Relaxed structures: FeAlGe

In FeAlGe, a fraction x of the Al atoms was replaced by Ga. Every composition used one cell of 12 atoms with 4 of these sites, and the atoms and the lattice relaxed.

FeAlGe (P4/nmm), relaxed in vdW-DF3-opt1 (Quantum ESPRESSO):
{"group": "P4/nmm", "origin": 2, "cell": {"a": 3.929, "c": 5.472}, "sites": [["Al", "2c", 0.25, 0.25, 0.2767], ["Fe", "2a", 0.25, 0.75, 0], ["Ge", "2c", 0.25, 0.25, 0.7415]]}

FeAlGe (P4/nmm), relaxed in HISS (our DFT code):
{"group": "P4/nmm", "origin": 2, "cell": {"a": 3.928, "c": 5.356}, "sites": [["Al", "2c", 0.25, 0.25, 0.2681], ["Fe", "2a", 0.25, 0.75, 0], ["Ge", "2c", 0.25, 0.25, 0.7441]]}

Fe4Al3GaGe4 (I4mm), relaxed in PBEsol (our DFT code):
{"group": "I4mm", "cell": {"a": 5.545, "c": 10.912}, "sites": [["Al", "2a", 0, 0, 0.6135], ["Al", "4b", 0, 0.5, 0.3879], ["Fe", "8c", 0.2487, 0.2487, 0.2504], ["Ga", "2a", 0, 0, 0.1084], ["Ge", "2a", 0, 0, 0.3817], ["Ge", "2a", 0, 0, 0.878], ["Ge", "4b", 0, 0.5, 0.1205]]}

Fe4Al3GaGe4 (I4mm), relaxed in HSE06 (our DFT code):
{"group": "I4mm", "cell": {"a": 5.569, "c": 10.818}, "sites": [["Al", "2a", 0, 0, 0.6155], ["Al", "4b", 0, 0.5, 0.385], ["Fe", "8c", 0.2492, 0.2492, 0.2506], ["Ga", "2a", 0, 0, 0.1103], ["Ge", "2a", 0, 0, 0.3805], ["Ge", "2a", 0, 0, 0.8777], ["Ge", "4b", 0, 0.5, 0.1219]]}

Fe2AlGaGe2 (P4mm), relaxed in r2SCAN (our DFT code):
{"group": "P4mm", "cell": {"a": 3.949, "c": 5.431}, "sites": [["Al", "1b", 0.5, 0.5, 0.2727], ["Fe", "2c", 0, 0.5, 0.0018], ["Ga", "1a", 0, 0, 0.7217], ["Ge", "1a", 0, 0, 0.2605], ["Ge", "1b", 0.5, 0.5, 0.7416]]}

Fe2AlGaGe2 (P4mm), relaxed in PBEsol (our DFT code):
{"group": "P4mm", "cell": {"a": 3.928, "c": 5.441}, "sites": [["Al", "1b", 0.5, 0.5, 0.2755], ["Fe", "2c", 0, 0.5, 0.0016], ["Ga", "1a", 0, 0, 0.7199], ["Ge", "1a", 0, 0, 0.2602], ["Ge", "1b", 0.5, 0.5, 0.7413]]}

Fe2AlGaGe2 (P4mm), relaxed in vdW-DF3-opt1 (Quantum ESPRESSO):
{"group": "P4mm", "cell": {"a": 3.942, "c": 5.44}, "sites": [["Al", "1b", 0.5, 0.5, 0.2763], ["Fe", "2c", 0, 0.5, 0.0013], ["Ga", "1a", 0, 0, 0.7198], ["Ge", "1a", 0, 0, 0.2596], ["Ge", "1b", 0.5, 0.5, 0.7418]]}

Fe2AlGaGe2 (P4mm), relaxed in HSE06 (our DFT code):
{"group": "P4mm", "cell": {"a": 3.941, "c": 5.409}, "sites": [["Al", "1b", 0.5, 0.5, 0.27], ["Fe", "2c", 0, 0.5, 0.0022], ["Ga", "1a", 0, 0, 0.7221], ["Ge", "1a", 0, 0, 0.2594], ["Ge", "1b", 0.5, 0.5, 0.744]]}

Fe2AlGaGe2 (P4mm), relaxed in HISS (our DFT code) (doubtful: the cells may be in different spin or electronic states, so their differences needn't come from the stated change):
{"group": "P4mm", "cell": {"a": 3.906, "c": 5.423}, "sites": [["Al", "1b", 0.5, 0.5, 0.2691], ["Fe", "2c", 0, 0.5, 0.0021], ["Ga", "1a", 0, 0, 0.7208], ["Ge", "1a", 0, 0, 0.2662], ["Ge", "1b", 0.5, 0.5, 0.7397]]}

Fe4AlGa3Ge4 (I4mm), relaxed in PBEsol (our DFT code):
{"group": "I4mm", "cell": {"a": 5.561, "c": 10.862}, "sites": [["Al", "2a", 0, 0, 0.3863], ["Fe", "8c", 0.2486, 0.2486, 0.7504], ["Ga", "2a", 0, 0, 0.8918], ["Ga", "4b", 0, 0.5, 0.1098], ["Ge", "2a", 0, 0, 0.1223], ["Ge", "2a", 0, 0, 0.6186], ["Ge", "4b", 0, 0.5, 0.3799]]}

Fe4AlGa3Ge4 (I4mm), relaxed in HSE06 (our DFT code):
{"group": "I4mm", "cell": {"a": 5.582, "c": 10.808}, "sites": [["Al", "2a", 0, 0, 0.8844], ["Fe", "8c", 0.2494, 0.2494, 0.2505], ["Ga", "2a", 0, 0, 0.3899], ["Ga", "4b", 0, 0.5, 0.1108], ["Ge", "2a", 0, 0, 0.1205], ["Ge", "2a", 0, 0, 0.6237], ["Ge", "4b", 0, 0.5, 0.3789]]}

FeGaGe (P4/nmm), relaxed in r2SCAN (our DFT code):
{"group": "P4/nmm", "origin": 2, "cell": {"a": 3.957, "c": 5.416}, "sites": [["Fe", "2a", 0.25, 0.75, 0], ["Ga", "2c", 0.25, 0.25, 0.7206], ["Ge", "2c", 0.25, 0.25, 0.259]]}

FeGaGe (P4/nmm), relaxed in PBEsol (our DFT code):
{"group": "P4/nmm", "origin": 2, "cell": {"a": 3.937, "c": 5.419}, "sites": [["Fe", "2a", 0.25, 0.75, 0], ["Ga", "2c", 0.25, 0.25, 0.7193], ["Ge", "2c", 0.25, 0.25, 0.2593]]}

FeGaGe (P4/nmm), relaxed in vdW-DF3-opt1 (Quantum ESPRESSO):
{"group": "P4/nmm", "origin": 2, "cell": {"a": 3.949, "c": 5.416}, "sites": [["Fe", "2a", 0.25, 0.75, 0], ["Ga", "2c", 0.25, 0.25, 0.719], ["Ge", "2c", 0.25, 0.25, 0.259]]}

FeGaGe (P4/nmm), relaxed in HSE06 (our DFT code):
{"group": "P4/nmm", "origin": 2, "cell": {"a": 3.952, "c": 5.4}, "sites": [["Fe", "2a", 0.25, 0.75, 0], ["Ga", "2c", 0.25, 0.25, 0.7213], ["Ge", "2c", 0.25, 0.25, 0.256]]}

FeGaGe (P4/nmm), relaxed in HISS (our DFT code):
{"group": "P4/nmm", "origin": 2, "cell": {"a": 3.942, "c": 5.337}, "sites": [["Fe", "2a", 0.25, 0.75, 0], ["Ga", "2c", 0.25, 0.25, 0.2772], ["Ge", "2c", 0.25, 0.25, 0.7447]]}
